Relaxed structures: R-3m Bi3Se4(0001) on P4/mmm CoPt(100)

5 cells of Bi3Se4(0001) on 8 of CoPt(100), with [10-10] along [001]; the film is strained by −1.0% and −1.2% in the plane and +1.8% along its normal. The learned potential PET-MAD placed the film on the substrate, for up to three pairs of terminations. DFT then relaxed up to 6 Å on each side of the interface, with the rest of the substrate held and the rest of the film rigid, and the same atoms of each slab alone.

The interface (15 Bi, 40 Co, 40 Pt and 20 Se atoms), relaxed in r2SCAN+rVV10:
115
Lattice="0 7.4224 0 -10.6875 -3.7112 0 0 0 38.4" pbc="T T F"
Pt -9.352 -1.856 7.1
Pt -6.68 -1.856 7.1
Pt -9.352 1.856 7.1
Pt -6.68 1.856 7.1
Pt -4.008 1.856 7.1
Pt -1.336 1.856 7.1
Pt -4.008 5.567 7.1
Pt -1.336 5.567 7.1
Co -8.016 0 8.436
Co -5.344 0 8.436
Co -2.672 0 8.436
Co 0 0 8.436
Co -8.016 3.711 8.436
Co -5.344 3.711 8.436
Co -2.672 3.711 8.436
Co 0 3.711 8.436
Pt -9.352 -1.856 9.772
Pt -6.68 -1.856 9.772
Pt -9.352 1.856 9.772
Pt -6.68 1.856 9.772
Pt -4.008 1.856 9.772
Pt -1.336 1.856 9.772
Pt -4.008 5.567 9.772
Pt -1.336 5.567 9.772
Co -8.016 0 11.108
Co -5.344 0 11.108
Co -2.672 0 11.108
Co 0 0 11.108
Co -8.016 3.711 11.108
Co -5.344 3.711 11.108
Co -2.672 3.711 11.108
Co 0 3.711 11.108
Pt -9.352 -1.856 12.444
Pt -6.68 -1.856 12.444
Pt -9.352 1.856 12.444
Pt -6.68 1.856 12.444
Pt -4.008 1.856 12.444
Pt -1.336 1.856 12.444
Pt -4.008 5.567 12.444
Pt -1.336 5.567 12.444
Co -8.016 0 13.78
Co -5.344 0 13.78
Co -2.672 0 13.78
Co 0 0 13.78
Co -8.016 3.711 13.78
Co -5.344 3.711 13.78
Co -2.672 3.711 13.78
Co 0 3.711 13.78
Pt -9.351 -1.857 15.098
Pt -6.682 -1.863 15.084
Pt -9.349 1.86 15.101
Pt -6.677 1.859 15.123
Pt -4.005 1.862 15.127
Pt -1.337 1.863 15.134
Pt -4.007 5.567 15.098
Pt -1.336 5.557 15.116
Co -10.684 -3.696 16.419
Co -10.666 -0.011 16.415
Co -8.03 0.006 16.419
Co -5.359 0.014 16.414
Co -2.65 0.01 16.436
Co -8.024 3.704 16.428
Co -5.319 3.694 16.435
Co -2.688 3.704 16.462
Pt -6.683 -1.852 17.681
Pt -1.303 5.565 17.75
Pt -9.361 -1.856 17.773
Pt -6.663 1.84 17.819
Pt -3.995 1.799 17.826
Pt -9.324 1.857 17.771
Pt -1.328 1.869 17.847
Pt -3.989 5.598 17.753
Co -5.342 3.776 19.028
Co -5.308 -0.079 19.099
Co -8.04 -0.022 19.061
Co -2.687 -0.017 19.107
Co -10.608 0.052 19.096
Co -10.623 3.656 19.064
Co -8.003 3.727 19.052
Co -2.682 3.75 19.054
Se -6.633 -1.815 20.227
Se -1.661 5.6 20.281
Bi -6.717 1.798 20.694
Bi -1.227 1.841 20.683
Se -4.028 3.271 20.975
Se -9.339 3.953 21.112
Se -9.276 -0.068 21.169
Bi -4.023 0.241 21.499
Bi -10.488 1.951 22.527
Bi -5.285 5.015 22.666
Se -2.183 -0.6 24.73
Se -8.598 3.062 24.706
Se -0.044 3.119 24.738
Se -6.46 -0.54 24.758
Se -4.272 3.118 24.761
Bi -8.602 0.646 26.293
Bi -4.327 0.646 26.293
Bi -0.052 0.646 26.293
Bi -6.465 4.357 26.293
Bi -2.19 4.357 26.293
Se -8.603 -1.824 27.955
Se -6.465 1.887 27.955
Se -2.19 1.887 27.955
Se -4.328 5.598 27.955
Se -0.053 5.598 27.955
Bi -6.464 -0.584 29.969
Bi -2.189 -0.584 29.969
Bi -8.601 3.127 29.969
Bi -4.326 3.127 29.969
Bi -0.051 3.127 29.969
Se -8.604 0.655 31.396
Se -4.329 0.655 31.396
Se -0.054 0.655 31.396
Se -6.467 4.367 31.396
Se -2.192 4.367 31.396

The strained slab of R-3m Bi3Se4(0001) alone (15 Bi and 20 Se atoms), relaxed in r2SCAN+rVV10:
35
Lattice="0 7.4224 0 -10.6875 -3.7112 0 0 0 24" pbc="T T F"
Se -8.568 0.621 6.953
Se -4.294 0.622 6.952
Se -0.019 0.621 6.954
Se -6.43 4.334 6.953
Se -2.156 4.333 6.953
Bi -8.566 -1.824 8.349
Bi -6.428 1.887 8.348
Bi -2.154 1.887 8.348
Bi -4.291 5.599 8.348
Bi -0.016 5.598 8.348
Se -6.436 -0.615 10.357
Se -2.161 -0.615 10.358
Se -8.573 3.096 10.358
Se -4.299 3.096 10.358
Se -0.024 3.095 10.358
Bi -8.576 0.644 11.998
Bi -4.301 0.644 11.998
Bi -0.026 0.644 11.998
Bi -6.438 4.355 11.998
Bi -2.163 4.355 11.998
Se -8.577 -1.826 13.66
Se -6.439 1.885 13.66
Se -2.164 1.885 13.66
Se -4.302 5.596 13.66
Se -0.027 5.596 13.66
Bi -6.438 -0.586 15.673
Bi -2.163 -0.586 15.673
Bi -8.575 3.125 15.673
Bi -4.3 3.125 15.673
Bi -0.025 3.125 15.673
Se -8.578 0.653 17.101
Se -4.303 0.653 17.101
Se -0.028 0.653 17.101
Se -6.441 4.365 17.101
Se -2.166 4.365 17.101

The interface (15 Bi, 40 Co, 40 Pt and 20 Se atoms), relaxed in r2SCAN+rVV10:
115
Lattice="0 7.4224 0 -10.6875 -3.7112 0 0 0 38.4" pbc="T T F"
Co -8.016 0 6.819
Co -5.344 0 6.819
Co -2.672 0 6.819
Co 0 0 6.819
Co -8.016 3.711 6.819
Co -5.344 3.711 6.819
Co -2.672 3.711 6.819
Co 0 3.711 6.819
Pt -9.352 -1.856 8.155
Pt -6.68 -1.856 8.155
Pt -9.352 1.856 8.155
Pt -6.68 1.856 8.155
Pt -4.008 1.856 8.155
Pt -1.336 1.856 8.155
Pt -4.008 5.567 8.155
Pt -1.336 5.567 8.155
Co -8.016 0 9.49
Co -5.344 0 9.49
Co -2.672 0 9.49
Co 0 0 9.49
Co -8.016 3.711 9.49
Co -5.344 3.711 9.49
Co -2.672 3.711 9.49
Co 0 3.711 9.49
Pt -9.352 -1.856 10.826
Pt -6.68 -1.856 10.826
Pt -9.352 1.856 10.826
Pt -6.68 1.856 10.826
Pt -4.008 1.856 10.826
Pt -1.336 1.856 10.826
Pt -4.008 5.567 10.826
Pt -1.336 5.567 10.826
Co -8.016 0 12.162
Co -5.344 0 12.162
Co -2.672 0 12.162
Co 0 0 12.162
Co -8.016 3.711 12.162
Co -5.344 3.711 12.162
Co -2.672 3.711 12.162
Co 0 3.711 12.162
Pt -9.352 -1.856 13.498
Pt -6.68 -1.856 13.498
Pt -9.352 1.856 13.498
Pt -6.68 1.856 13.498
Pt -4.008 1.856 13.498
Pt -1.336 1.856 13.498
Pt -4.008 5.567 13.498
Pt -1.336 5.567 13.498
Co -10.685 0 14.823
Co -8.022 0 14.819
Co -5.347 0.001 14.827
Co -2.66 -0.001 14.806
Co -0.015 -0.001 14.831
Co -8.012 3.711 14.804
Co -5.335 3.711 14.831
Co -2.672 3.711 14.805
Pt -9.355 -1.873 16.16
Pt -6.679 -1.858 16.182
Pt -3.996 1.837 16.158
Pt -9.357 1.872 16.155
Pt -6.68 1.856 16.188
Pt -1.336 1.865 16.18
Pt -3.997 5.581 16.159
Pt -1.335 5.556 16.181
Co -10.669 0 17.441
Co -5.344 0.002 17.447
Co -8.009 3.709 17.446
Co -2.694 3.712 17.438
Co -8.009 -0.001 17.48
Co -2.634 0.001 17.47
Co -0.044 -0.001 17.47
Co -5.353 3.71 17.493
Pt -6.686 -1.852 18.832
Pt -9.347 -1.832 18.822
Pt -9.342 1.82 18.819
Pt -6.676 1.852 18.838
Pt -4.015 1.887 18.824
Pt -4.023 5.548 18.819
Pt -1.338 1.895 18.872
Pt -1.338 5.53 18.876
Se -4.08 -0.007 20.436
Se -9.273 3.698 20.43
Se -1.338 3.708 20.606
Bi -9.209 0.005 20.831
Bi -4.151 3.725 20.828
Bi -1.331 0.004 20.86
Se -6.739 -1.829 21.358
Se -6.629 1.882 21.358
Bi -5.374 -0.022 22.918
Bi -7.989 3.695 22.927
Se -7.741 1.224 24.927
Se -5.642 4.933 24.924
Se -9.923 -2.426 24.953
Se -3.459 1.288 24.96
Se -1.351 4.984 24.987
Bi -7.777 -1.203 26.515
Bi -3.502 -1.203 26.515
Bi -9.914 2.508 26.515
Bi -5.639 2.508 26.515
Bi -1.364 2.508 26.515
Se -9.915 0.038 28.177
Se -5.64 0.038 28.177
Se -1.365 0.038 28.177
Se -7.778 3.749 28.177
Se -3.503 3.749 28.177
Bi -9.914 -2.433 30.191
Bi -7.776 1.278 30.191
Bi -3.501 1.278 30.191
Bi -5.639 4.989 30.191
Bi -1.364 4.989 30.191
Se -7.779 -1.194 31.618
Se -3.504 -1.194 31.618
Se -9.917 2.518 31.618
Se -5.642 2.518 31.618
Se -1.367 2.518 31.618
